Relaxed point defects in MgMoO4 (C2/m)

Each is one defect in a periodic cell, named by the atoms that it adds and removes. Nearby atoms may have rearranged, and its site needn't be the most stable one. Unless it was free, the lattice is the bulk crystal's, which may come from another functional.

One interstitial Zn atom (Mg16Mo16O64Zn, charge -1, atomic moments summing to 0.9 μB), loosely relaxed in r2SCAN:
97
Lattice="-8.2762 0 -6.6548 2.0125 -9.2765 -6.7479 -2.0125 -9.2765 6.7479" pbc="T T T"
O -6.424 -10.724 -11.368
O -6.452 -7.886 -11.368
Mg -4.915 -9.305 -11.017
Mo -7.24 -11.585 -9.991
O -6.03 -5.986 -9.359
O -5.981 -12.52 -9.195
O -5.515 -9.306 -9.081
Mo -5.312 -9.306 -7.333
O 0.639 -9.29 -7
O -4.528 -4.639 -6.967
O -4.502 -13.917 -6.921
O -4.48 -10.757 -6.877
O -4.42 -7.89 -6.897
Mg -3.137 -12.254 -6.688
Mg -8.233 -7.596 -6.667
Mg -3.191 -6.281 -6.709
Mg -8.235 -1.683 -6.668
O -1.828 -10.707 -6.51
O -1.804 -7.814 -6.538
O -6.792 -6.196 -6.539
O -6.796 -3.083 -6.545
O -6.966 -15.362 -6.424
O -6.968 -12.473 -6.426
O -6.906 -9.286 -6.405
Mo -0.962 -9.262 -6.085
Mo -6.103 -13.917 -6.004
Mo -6.18 -4.638 -5.963
Zn -8.669 -4.641 -4.922
O -3.317 -15.34 -4.651
O -3.317 -12.496 -4.65
O -3.276 -6.076 -4.676
O -3.274 -3.204 -4.676
O -8.465 -10.671 -4.621
O -8.436 -7.834 -4.62
Mg -1.783 -4.64 -4.358
O -5.894 -13.915 -4.26
Mg -1.796 -13.918 -4.292
Mg -6.927 -9.253 -4.269
O -0.765 -9.245 -4.339
O -5.741 -4.633 -4.229
O -0.236 -5.98 -4.119
O -5.383 -17.234 -4.043
O -0.264 -12.568 -4.047
O -5.381 -10.599 -4.043
O -5.381 -7.909 -4.036
O -5.382 -1.371 -4.037
Mo 0.998 -6.969 -3.397
Mo -4.146 -16.244 -3.325
Mo -4.145 -11.59 -3.326
Mo -4.137 -6.921 -3.333
Mo -4.139 -2.361 -3.334
Mo -9.251 -6.974 -3.243
O -2.903 -17.227 -2.611
O -8.043 -12.569 -2.611
O -2.901 -10.607 -2.613
O -2.907 -7.922 -2.617
O -2.907 -1.361 -2.617
O -2.411 -13.918 -2.37
Mg -1.352 -9.266 -2.396
O -7.991 -6.039 -2.449
O -2.419 -4.644 -2.445
Mg -6.517 -13.915 -2.304
O -7.526 -9.252 -2.332
Mg -6.468 -4.64 -2.331
O 0.174 -7.855 -2.057
O -4.973 -15.347 -2.002
O -4.972 -12.485 -2.002
O 0.165 -10.683 -2.029
O -4.94 -6.053 -1.962
O -4.94 -3.226 -1.96
Mo -2.23 -4.64 -0.699
Mo -2.183 -13.916 -0.63
Mo -7.325 -9.251 -0.584
O -1.372 -9.265 -0.254
O -1.326 -15.362 -0.194
O -1.328 -12.468 -0.198
O -1.331 -6.072 -0.235
O -1.336 -3.204 -0.24
O -6.43 -10.665 -0.147
O -6.493 -7.799 -0.13
Mg -0.005 -16.897 0.001
Mg -5.201 -12.275 0.039
Mg -0.006 -10.936 0
Mg -5.15 -6.303 0.059
O -3.813 -10.743 0.21
O -3.84 -7.851 0.233
O -3.78 -13.917 0.279
O -8.919 -9.272 0.343
O -3.777 -4.642 0.312
Mo -2.973 -9.294 0.662
O -2.778 -9.308 2.408
O -2.251 -12.574 2.63
O -2.273 -5.989 2.697
Mo -1.015 -11.586 3.351
Mg -3.366 -9.291 4.351
O -1.839 -10.699 4.69
O -1.851 -7.872 4.721

One interstitial Zn atom (Mg16Mo16O64Zn, charge +1, atomic moments summing to 0.9 μB), loosely relaxed in r2SCAN:
97
Lattice="-8.2762 0 -6.6548 2.0125 -9.2765 -6.7479 -2.0125 -9.2765 6.7479" pbc="T T T"
O -6.481 -10.711 -11.358
O -6.394 -7.869 -11.318
Mg -4.904 -9.31 -11.002
Mo -7.241 -6.955 -10.019
O -6.042 -12.578 -9.283
O -6.034 -5.931 -9.302
O -5.473 -9.346 -9.056
Mo -5.292 -9.31 -7.313
O -4.493 -13.874 -6.952
O 0.644 -9.253 -6.972
O -4.454 -4.591 -6.968
O -4.502 -7.827 -6.866
O -4.405 -10.72 -6.836
Mg -3.089 -12.249 -6.679
Mg -8.242 -7.634 -6.701
Mg -3.146 -6.309 -6.723
Mg -8.243 -16.868 -6.586
O -1.843 -7.844 -6.556
O -6.975 -12.46 -6.485
O -1.764 -10.735 -6.505
O -6.956 -3.067 -6.478
O -6.914 -15.337 -6.426
O -6.902 -9.345 -6.407
O -6.912 -6.072 -6.361
Mo -0.964 -9.259 -6.073
Mo -6.063 -4.494 -6.113
Mo -6.089 -13.872 -6.014
O -3.356 -15.331 -4.673
O -8.318 -7.878 -4.665
O -3.305 -6.089 -4.658
O -3.27 -12.484 -4.627
O -8.543 -10.741 -4.627
O -3.317 -3.27 -4.63
Mg -1.815 -13.93 -4.301
O -5.883 -13.817 -4.272
Mg -6.966 -9.447 -4.272
O -0.78 -9.223 -4.328
Zn -6.823 -6.565 -4.318
O -5.972 -4.67 -4.29
Mg -1.769 -4.678 -4.302
O -0.225 -12.635 -4.092
O -0.229 -6.02 -4.096
O -5.375 -1.371 -4.079
O -5.365 -17.242 -4.026
O -5.367 -10.626 -4.038
O -5.379 -7.894 -3.971
Mo 0.99 -11.621 -3.375
Mo -4.148 -16.227 -3.32
Mo -4.11 -11.583 -3.31
Mo -4.045 -6.915 -3.256
Mo -4.117 -2.306 -3.335
O -8.055 -6.05 -2.779
O -2.858 -1.302 -2.676
O -2.895 -17.183 -2.594
O -2.901 -10.564 -2.593
O -8.021 -12.539 -2.494
O -2.837 -7.898 -2.526
O -2.375 -14.01 -2.357
Mg -1.315 -9.277 -2.39
O -2.422 -4.856 -2.375
Mg -6.462 -13.879 -2.349
O -7.56 -9.343 -2.338
Mg -6.507 -4.553 -2.295
O 0.148 -10.71 -2.065
O -4.997 -15.324 -2.008
O -4.893 -12.474 -1.957
O 0.229 -7.873 -2.035
O -4.982 -6.022 -2.002
O -4.917 -3.196 -1.989
Mo -2.176 -13.943 -0.612
Mo -7.32 -9.29 -0.591
Mo -2.178 -4.697 -0.632
O -1.374 -9.249 -0.252
O -1.325 -3.223 -0.307
O -1.365 -12.462 -0.218
O -6.497 -7.812 -0.212
O -1.295 -15.346 -0.107
O -6.385 -10.685 -0.143
O -1.29 -6.099 -0.125
Mg -0.034 -10.96 -0.025
Mg -0.062 -1.622 -0.01
Mg -5.06 -12.21 0.088
Mg -5.18 -6.293 0.051
O -3.838 -7.831 0.199
O -3.772 -13.93 0.317
O -3.767 -4.665 0.298
O -8.9 -9.299 0.356
O -3.748 -10.675 0.544
Mo -2.905 -9.176 0.755
O -2.582 -8.888 2.494
O -2.343 -6.043 2.606
O -2.251 -12.64 2.749
Mo -1.188 -7.095 3.325
Mo -1.019 -11.619 3.417
Mg -3.37 -9.225 4.393
O -1.872 -10.664 4.68
O -1.841 -7.834 4.822

One interstitial Zn atom (Mg32Mo32O128Zn, charge +2), loosely relaxed in r2SCAN:
193
Lattice="-4.0249 0 13.4957 8.2762 9.2765 6.6548 -8.2762 9.2765 -6.6548" pbc="T T T"
Mg -6.937 9.277 -4.26
O -5.4 7.91 -4.034
O -5.369 10.595 -4.035
O -7.52 9.268 -2.321
O -4.897 6.074 -1.962
O -4.959 12.498 -2.003
Mo -2.204 4.551 -0.656
Mo -7.296 9.27 -0.583
Mo -2.156 13.896 -0.608
O -1.368 6.039 -0.352
O -1.394 9.29 -0.274
O -6.383 7.846 -0.171
O -6.464 10.729 -0.157
O -1.281 15.332 -0.173
O -1.321 3.164 -0.129
O -1.303 12.448 -0.142
Mg -5.165 12.269 0.033
Mg -0.029 16.928 -0.005
Mg -5.083 6.335 0.105
O -3.818 10.719 0.227
O -3.774 4.604 0.299
O -8.895 9.249 0.337
O -3.763 13.908 0.294
O -3.756 7.883 0.58
Mo -2.894 9.371 0.767
O -0.058 10.689 1.943
O -0.184 1.389 2.044
O -0.29 7.81 1.986
O -0.184 17.094 2.047
O -5.34 5.998 2.097
O -5.332 12.487 2.079
Zn 1.449 11.943 2.343
O 2.378 4.636 2.362
Mg 1.298 9.058 2.351
Mg -3.857 13.928 2.432
O 2.29 13.858 2.379
Mg -3.809 4.573 2.454
Mg -8.933 9.26 2.484
O -2.522 9.684 2.507
O 2.919 7.942 2.614
O -2.239 15.183 2.646
O -2.263 3.253 2.651
O -2.274 5.915 2.69
O -7.377 7.914 2.676
O -7.386 10.599 2.707
O 2.872 10.678 2.671
O -2.31 12.499 2.674
Mo -1.15 11.432 3.331
Mo -1.008 2.293 3.371
Mo -6.139 6.944 3.405
Mo -1.038 6.915 3.375
Mo -6.157 11.594 3.418
Mo -1.018 16.189 3.365
O 0.226 12.453 3.901
O 0.225 3.298 4.069
O 0.244 5.988 4.081
O -4.867 7.934 4.063
O -4.91 10.617 4.137
O 0.223 15.204 4.1
Mg 1.787 4.622 4.298
O 0.655 9.311 4.253
O -4.404 4.594 4.386
O -9.514 9.244 4.434
Mg -3.395 9.279 4.385
O -4.38 13.896 4.379
Mg 1.807 14.038 4.411
O 3.339 6.044 4.646
O -1.828 1.392 4.701
O -1.864 7.863 4.669
O -6.984 12.496 4.739
O 3.293 12.523 4.65
O -1.841 17.102 4.674
O -6.957 6.061 4.752
O -1.872 10.745 4.784
Mo 0.916 9.285 6.009
Mo -4.194 4.613 6.127
Mo -4.185 13.914 6.127
Mo -9.324 9.255 6.178
O 1.76 4.646 6.436
O 1.798 7.853 6.416
O 6.899 9.272 6.398
O 1.776 10.728 6.434
O -3.373 9.288 6.5
O 1.78 13.929 6.453
O -3.34 3.174 6.569
O -3.347 6.065 6.551
O -8.473 7.809 6.637
O -8.474 10.701 6.609
O -3.325 12.48 6.592
O -3.331 15.359 6.559
Mg -2 1.647 6.745
Mg 3.117 6.303 6.686
Mg -2.032 7.603 6.743
Mg 3.101 12.239 6.728
Mg -2.011 16.891 6.739
Mg -7.101 6.324 6.791
Mg -2.017 10.96 6.817
Mg -7.167 12.256 6.788
O -0.693 3.196 6.921
O -0.698 6.086 6.908
O 4.443 7.828 6.868
O 4.429 10.716 6.858
O -0.669 12.482 6.879
O -0.68 15.365 6.91
O -5.816 7.844 6.976
O -0.649 9.277 6.979
O -5.832 10.736 6.964
O -5.785 13.909 7.045
O -5.804 4.618 7.053
O -10.93 9.259 7.096
Mo 5.29 9.275 7.309
Mo 0.155 4.642 7.357
Mo -4.978 9.299 7.411
Mo 0.165 13.925 7.358
O 2.94 6.058 8.725
O 2.929 12.474 8.743
O -2.18 1.396 8.791
O -2.211 7.853 8.785
O -2.151 10.702 8.816
O -7.334 12.493 8.839
O -2.181 17.114 8.792
O -7.372 6.02 8.854
O 0.353 4.645 9.101
Mg -0.658 9.249 9.138
O 5.486 9.264 9.051
O 0.344 13.914 9.102
Mg -5.784 4.615 9.18
O -4.772 9.311 9.152
Mg -5.799 13.902 9.185
O 0.882 7.93 9.337
O 0.876 10.602 9.349
O -4.262 3.268 9.382
O -4.29 5.968 9.437
O -4.229 12.579 9.403
O -4.244 15.24 9.413
Mo -3.012 2.303 10.111
Mo -3.03 6.956 10.118
Mo 2.118 6.952 10.065
Mo -2.994 11.605 10.126
Mo 2.108 11.58 10.078
Mo -3.003 16.221 10.124
Mo -8.149 6.977 10.171
Mo -8.16 11.593 10.167
O -1.784 3.302 10.818
O -1.789 5.987 10.845
O 3.362 7.93 10.78
O 3.346 10.602 10.796
O -6.898 7.956 10.862
O -6.914 10.625 10.894
O -1.777 12.586 10.886
O -1.766 15.241 10.858
Mg -0.234 4.64 11.045
Mg 4.909 9.269 11.001
Mg -0.208 13.926 11.021
O -6.48 4.357 11.092
Mg -5.371 9.296 11.066
O -1.226 9.267 11.091
O -6.362 13.889 11.145
O 1.297 6.054 11.396
O -3.85 7.883 11.432
O -3.836 10.686 11.431
O 1.27 12.488 11.402
O -3.832 1.41 11.451
O -3.829 17.117 11.458
Mo -1.048 9.262 12.833
O 4.903 9.261 13.143
O -0.254 4.64 13.195
O -0.248 13.944 13.2
O -0.176 7.839 13.284
O -0.253 10.736 13.312
Mg 1.129 6.281 13.445
Mg -4.062 7.553 13.435
Mg -4.046 10.885 13.393
Mg 1.152 12.207 13.419
Mg -4.006 1.641 13.502
O 2.462 7.799 13.637
O 2.428 10.678 13.629
O -2.662 15.408 13.648
O -2.697 3.18 13.681
O -2.731 6.068 13.686
O -2.667 9.224 13.731
O -2.688 12.486 13.717
Mo -1.855 4.63 14.115
Mo 3.307 9.247 14.07
Mo -1.819 13.986 14.072
O 0.957 6.048 15.508
O 0.915 12.474 15.479
O 3.505 9.255 15.816
Mo 0.14 6.953 16.828
Mo 0.208 11.643 16.889
O 1.375 7.944 17.54
O 1.392 10.61 17.571
Mg 2.958 9.245 17.759

One interstitial N atom (Mg16Mo16NO64, charge -3), loosely relaxed in r2SCAN:
97
Lattice="-8.2762 0 -6.6548 2.0125 -9.2765 -6.7479 -2.0125 -9.2765 6.7479" pbc="T T T"
O -6.482 -10.694 -11.364
O -6.429 -7.903 -11.427
Mg -4.906 -9.307 -11.043
Mo -7.229 -11.634 -10.024
O -6.011 -6.02 -9.439
O -5.945 -12.529 -9.264
O -5.472 -9.233 -9.09
Mo -5.294 -9.336 -7.34
O -4.496 -10.83 -6.959
O 0.665 -9.216 -7.048
O -4.477 -4.67 -6.974
O -4.469 -13.889 -6.86
Mg -8.18 -16.868 -6.797
O -4.343 -8.002 -6.811
Mg -3.087 -12.255 -6.675
Mg -8.262 -10.943 -6.693
Mg -8.227 -7.632 -6.669
Mg -3.316 -6.215 -6.686
O -1.774 -7.751 -6.647
O -6.734 -6.367 -6.616
Mg -8.181 -1.784 -6.642
O -6.986 -12.524 -6.524
O -1.824 -10.639 -6.517
O -6.896 -9.342 -6.428
O -6.881 -15.4 -6.259
O -6.929 -3.258 -6.264
Mo -0.938 -9.179 -6.148
Mo -6.074 -13.894 -5.961
Mo -6.693 -4.905 -5.564
O -3.378 -15.304 -4.659
O -8.423 -10.725 -4.651
O -3.163 -6.127 -4.661
N -8.17 -5.217 -4.658
O -3.266 -12.483 -4.65
O -8.445 -7.909 -4.599
O -3.227 -3.19 -4.608
O -0.779 -9.106 -4.393
Mg -1.79 -13.926 -4.283
Mg -6.928 -9.261 -4.27
Mg -1.772 -4.663 -4.334
O -5.916 -13.734 -4.218
O -0.201 -5.982 -4.162
O -5.312 -17.31 -4.055
O -5.329 -10.572 -4.122
O -5.532 -4.993 -4.081
O -0.231 -12.613 -4.028
O -5.434 -7.876 -4.006
O -5.411 -1.413 -3.989
Mo 1.012 -7.004 -3.45
Mo -4.208 -6.827 -3.35
Mo -9.104 -6.661 -3.434
Mo -4.112 -16.273 -3.329
Mo -4.133 -11.571 -3.345
Mo -4.108 -2.338 -3.295
O -2.786 -17.181 -2.657
O -2.879 -10.577 -2.653
O -8.103 -12.575 -2.59
O -2.996 -7.881 -2.63
O -2.919 -1.278 -2.599
O -2.444 -13.894 -2.369
Mg -1.395 -9.191 -2.446
O -2.383 -4.633 -2.388
O -7.415 -9.504 -2.327
Mg -6.43 -4.7 -2.303
Mg -6.59 -13.911 -2.173
O -7.974 -6.002 -2.221
O 0.207 -10.676 -2.094
O 0.175 -7.875 -2.1
O -4.963 -15.392 -2.04
O -4.962 -12.411 -2.008
O -4.889 -3.235 -1.934
O -4.882 -6.072 -1.837
Mo -2.166 -13.9 -0.634
Mo -7.305 -9.302 -0.588
Mo -2.18 -4.683 -0.644
O -1.383 -9.31 -0.292
O -1.33 -6.155 -0.3
O -1.235 -15.318 -0.244
O -1.331 -12.428 -0.229
O -6.493 -7.82 -0.195
O -1.309 -3.242 -0.225
O -6.424 -10.657 0.013
Mg -5.347 -12.39 0.082
O -3.833 -10.807 0.139
Mg -5.133 -6.344 0.1
O -3.718 -13.921 0.305
O -8.911 -9.314 0.326
O -3.743 -4.653 0.337
O -3.867 -7.939 0.373
Mo -2.97 -9.402 0.658
O -2.734 -9.579 2.389
O -2.253 -12.573 2.653
O -2.398 -6.025 2.699
Mo -1.024 -11.56 3.35
Mg -3.195 -9.164 4.316
O -1.666 -7.764 4.574
O -1.815 -10.691 4.73

One interstitial N atom (Mg16Mo16NO64, charge -1), loosely relaxed in r2SCAN:
97
Lattice="-8.2762 0 -6.6548 2.0125 -9.2765 -6.7479 -2.0125 -9.2765 6.7479" pbc="T T T"
O -6.454 -7.861 -11.357
O -6.468 -10.658 -11.349
Mg -4.934 -9.259 -11.001
O -6.02 -12.558 -9.318
O -6.079 -5.962 -9.342
O -5.496 -9.255 -9.049
Mo -5.292 -9.378 -7.307
O -4.535 -10.897 -6.96
O 0.608 -9.173 -7.004
O -4.471 -13.914 -6.937
O -4.691 -4.636 -6.942
O -4.319 -8.049 -6.782
Mg -3.056 -12.269 -6.698
Mg -3.316 -6.256 -6.66
O -1.958 -10.53 -6.594
Mg -8.171 -7.741 -6.649
O -6.662 -6.465 -6.559
O -6.986 -12.527 -6.48
O -1.778 -7.662 -6.456
O -6.952 -3.06 -6.535
O -6.917 -15.38 -6.406
O -6.893 -9.386 -6.382
Mo -1.001 -9.168 -6.096
Mo -6.465 -4.737 -6.112
Mo -6.068 -13.921 -6.01
O -3.284 -12.501 -4.652
O -3.322 -15.327 -4.648
O -8.476 -10.703 -4.619
O -8.432 -7.898 -4.553
O -3.343 -6.037 -4.596
O -3.328 -3.249 -4.59
O -0.805 -9.274 -4.351
O -6.136 -4.728 -4.377
O -5.882 -13.871 -4.259
Mg -1.772 -13.927 -4.294
Mg -1.789 -4.654 -4.252
Mg -6.925 -9.316 -4.239
O -0.231 -12.582 -4.103
O -5.368 -10.657 -4.059
O -0.254 -5.999 -4.138
O -5.358 -17.223 -4.027
O -5.388 -7.982 -3.993
O -5.453 -1.357 -4.032
Mo 1.006 -11.594 -3.387
Mo 0.971 -6.969 -3.384
Mo -4.158 -16.198 -3.301
Mo -4.15 -11.644 -3.312
Mo -9.275 -6.962 -3.265
Mo -4.153 -6.981 -3.299
Mo -4.166 -2.286 -3.328
O -2.94 -1.259 -2.655
O -2.908 -17.151 -2.563
O -8.082 -12.566 -2.577
O -2.928 -10.641 -2.59
O -2.901 -7.954 -2.587
O -8.06 -5.973 -2.514
O -2.455 -13.9 -2.361
Mg -1.365 -9.3 -2.4
Mg -6.5 -4.641 -2.39
Mg -6.562 -13.901 -2.281
O -7.478 -9.344 -2.288
O -2.044 -4.732 -2.222
O 0.168 -10.711 -2.052
O 0.148 -7.89 -2.072
O -5.036 -15.335 -1.979
O -5.012 -12.491 -1.968
O -4.955 -6.03 -2
O -4.914 -3.253 -2.007
Mo -2.249 -13.9 -0.609
Mo -7.312 -9.236 -0.544
Mo -1.961 -4.436 -0.493
O -1.615 -2.733 -0.338
O -1.322 -15.306 -0.193
O -1.391 -12.452 -0.19
O -1.372 -9.316 -0.248
O -6.474 -7.763 -0.162
Mg -0.013 -16.856 0.008
Mg -0.013 -10.979 -0.003
O -6.435 -10.63 -0.017
Mg -5.076 -6.268 0.048
Mg 0.004 -1.585 -0.014
Mg -5.303 -12.312 0.091
O -1.087 -6.135 0.093
O -3.836 -7.875 0.181
O -3.84 -13.911 0.317
O -3.84 -10.765 0.268
O -8.924 -9.222 0.356
N -0.317 -4.905 0.388
O -3.634 -4.636 0.357
Mo -2.983 -9.31 0.662
O -2.801 -9.247 2.408
O -2.283 -12.561 2.65
O -2.274 -5.999 2.715
Mo -1.041 -11.579 3.369
Mg -3.379 -9.239 4.361
O -1.85 -10.636 4.668
O -1.814 -7.863 4.722

One interstitial N atom (Mg16Mo16NO64, charge +1, atomic moments summing to 1.6 μB), loosely relaxed in r2SCAN:
97
Lattice="-8.2762 0 -6.6548 2.0125 -9.2765 -6.7479 -2.0125 -9.2765 6.7479" pbc="T T T"
O -6.506 -7.912 -11.468
O -6.517 -10.667 -11.371
Mg -4.934 -9.258 -11.011
Mo -7.265 -11.608 -10.02
N -6.505 -6.116 -9.573
O -5.992 -12.545 -9.305
O -5.57 -9.276 -9.077
O -5.471 -6.109 -8.96
Mo -5.301 -9.275 -7.341
O 0.618 -9.294 -7.04
O -4.502 -13.905 -6.945
O -4.401 -10.704 -6.932
O -4.442 -7.826 -6.923
O -4.453 -4.568 -6.927
Mg -8.223 -16.841 -6.713
Mg -3.128 -12.274 -6.707
Mg -3.129 -6.277 -6.708
Mg -8.26 -1.682 -6.666
Mg -8.272 -10.937 -6.649
O -1.816 -7.897 -6.612
Mg -8.255 -7.597 -6.63
O -6.939 -12.457 -6.482
O -6.901 -6.067 -6.535
O -6.932 -15.335 -6.382
O -6.895 -9.289 -6.408
O -6.945 -3.188 -6.449
O -1.774 -10.734 -6.334
Mo -0.922 -9.265 -6.091
Mo -6.077 -13.877 -5.993
Mo -6.07 -4.624 -6.031
O -3.317 -15.332 -4.663
O -3.291 -12.517 -4.681
O -3.372 -6.053 -4.685
O -8.461 -10.766 -4.578
O -8.428 -7.871 -4.605
O -3.322 -3.171 -4.626
O -0.582 -6.165 -4.366
Mg -1.769 -13.934 -4.316
Mg -6.932 -9.3 -4.256
O -0.665 -8.987 -4.281
O -5.914 -4.66 -4.285
Mg -1.888 -4.599 -4.321
O -5.852 -13.804 -4.244
O -0.203 -12.614 -4.088
O -5.376 -10.644 -4.112
O -5.439 -17.15 -3.987
O -5.382 -7.966 -4.035
O -5.397 -1.296 -4
Mo 0.461 -7.346 -3.692
Mo -4.111 -11.579 -3.386
Mo -4.127 -16.218 -3.322
Mo -9.256 -11.704 -3.264
Mo -4.167 -6.951 -3.33
Mo -4.156 -2.284 -3.294
O -2.869 -10.561 -2.743
O -2.895 -17.232 -2.64
O -2.908 -7.913 -2.613
O -8.081 -5.964 -2.559
O -8.002 -12.676 -2.531
O -2.916 -1.326 -2.542
O -2.346 -13.855 -2.377
O -2.368 -4.705 -2.364
Mg -6.256 -13.72 -2.279
O -7.484 -9.302 -2.311
Mg -1.42 -9.309 -2.305
Mg -6.507 -4.647 -2.345
O 0.14 -10.695 -2.072
O -4.839 -15.254 -1.973
O 0.035 -7.865 -2.021
O -5 -6.06 -2.002
O -4.96 -3.225 -1.991
O -4.858 -12.375 -1.947
Mo -2.178 -13.89 -0.632
Mo -7.315 -9.282 -0.565
Mo -2.165 -4.647 -0.619
O -1.319 -15.347 -0.218
O -1.321 -12.455 -0.17
O -1.358 -9.281 -0.219
O -1.336 -3.176 -0.215
O -6.465 -10.717 -0.093
O -6.478 -7.832 -0.112
O -1.288 -6.059 -0.128
Mg -5.153 -6.3 0.04
Mg -5.109 -12.198 0.094
O -3.807 -7.801 0.213
O -3.776 -13.881 0.297
O -3.807 -10.684 0.255
O -8.933 -9.287 0.332
O -3.769 -4.644 0.289
Mo -2.961 -9.237 0.689
O -2.76 -9.223 2.429
O -2.264 -6.021 2.648
O -2.198 -12.737 2.693
Mo -1.01 -6.979 3.366
Mg -3.349 -9.29 4.331
O -1.819 -10.759 4.673
O -1.816 -7.89 4.702

One interstitial N atom (Mg16Mo16NO64, charge +3), loosely relaxed in r2SCAN:
97
Lattice="-8.2762 0 -6.6548 2.0125 -9.2765 -6.7479 -2.0125 -9.2765 6.7479" pbc="T T T"
O -6.494 -10.635 -11.349
O -6.352 -7.773 -11.327
Mg -4.863 -9.291 -10.983
Mo -7.229 -11.602 -10.001
N -7.049 -4.653 -9.679
O -6.388 -5.727 -9.471
O -5.974 -12.561 -9.292
O -5.536 -9.367 -9.067
Mo -5.286 -9.294 -7.327
O 0.642 -9.275 -6.993
O -4.487 -7.8 -6.958
O -4.48 -4.643 -6.992
O -4.455 -13.924 -6.938
O -4.333 -10.67 -6.868
Mg -8.173 -16.854 -6.694
Mg -3.101 -12.281 -6.684
Mg -8.176 -11.007 -6.696
Mg -3.138 -6.321 -6.713
O -1.829 -7.955 -6.583
Mg -8.213 -7.586 -6.571
Mg -8.219 -1.721 -6.582
O -6.885 -15.36 -6.506
O -6.884 -12.493 -6.481
O -6.924 -3.24 -6.486
O -6.886 -9.321 -6.387
O -6.878 -6.106 -6.417
O -1.706 -10.758 -6.243
Mo -6.045 -13.93 -6.016
Mo -0.89 -9.273 -6.037
Mo -6.044 -4.649 -5.992
O -3.305 -15.318 -4.666
O -3.297 -12.543 -4.659
O -3.333 -6.109 -4.674
O -3.315 -3.185 -4.669
O -8.373 -10.804 -4.586
O -8.506 -7.958 -4.595
O -5.906 -13.948 -4.251
Mg -1.737 -13.934 -4.298
Mg -1.927 -4.656 -4.331
O -5.847 -4.6 -4.255
Mg -6.869 -9.299 -4.234
O -0.573 -8.909 -4.217
O -0.46 -6.141 -4.235
O -5.414 -17.162 -4.095
O -0.176 -12.592 -4.064
O -5.397 -10.693 -4.092
O -5.3 -8.019 -3.988
O -5.31 -1.289 -3.982
Mo 0.545 -7.38 -3.622
Mo -4.15 -16.227 -3.372
Mo -4.127 -11.619 -3.367
Mo -9.242 -6.98 -3.258
Mo -4.099 -6.99 -3.288
Mo -4.098 -2.312 -3.288
O -8.367 -12.879 -2.779
O -2.92 -17.248 -2.694
O -2.893 -10.595 -2.698
O -7.989 -6.007 -2.565
O -2.821 -7.919 -2.538
O -2.821 -1.376 -2.545
O -2.33 -13.937 -2.351
O -2.354 -4.675 -2.368
Mg -6.274 -13.919 -2.306
Mg -1.414 -9.361 -2.318
O -7.523 -9.218 -2.315
Mg -6.453 -4.644 -2.328
O 0.155 -10.677 -2.064
O -4.929 -15.364 -1.987
O -4.912 -12.484 -1.986
O -4.942 -6.087 -1.983
O -4.916 -3.219 -1.971
O 0.244 -7.807 -1.944
Mo -2.15 -13.935 -0.61
Mo -7.297 -9.293 -0.573
Mo -2.137 -4.652 -0.618
O -1.306 -15.391 -0.153
O -1.303 -12.48 -0.156
O -6.5 -10.786 -0.19
O -1.369 -9.304 -0.234
O -1.267 -6.082 -0.158
O -1.31 -3.188 -0.188
O -6.352 -7.914 -0.106
Mg -5.144 -12.261 0.039
O -3.839 -10.623 0.146
Mg -5.123 -6.298 0.055
O -3.768 -13.934 0.284
O -3.731 -4.659 0.306
O -8.905 -9.269 0.355
O -3.72 -7.818 0.476
Mo -2.91 -9.302 0.701
O -2.481 -12.447 2.503
O -2.606 -9.668 2.529
O -2.2 -6.007 2.673
Mo -1.488 -11.189 3.102
Mg -3.451 -9.189 4.429
O -1.854 -7.909 4.681
O -1.729 -10.805 4.793
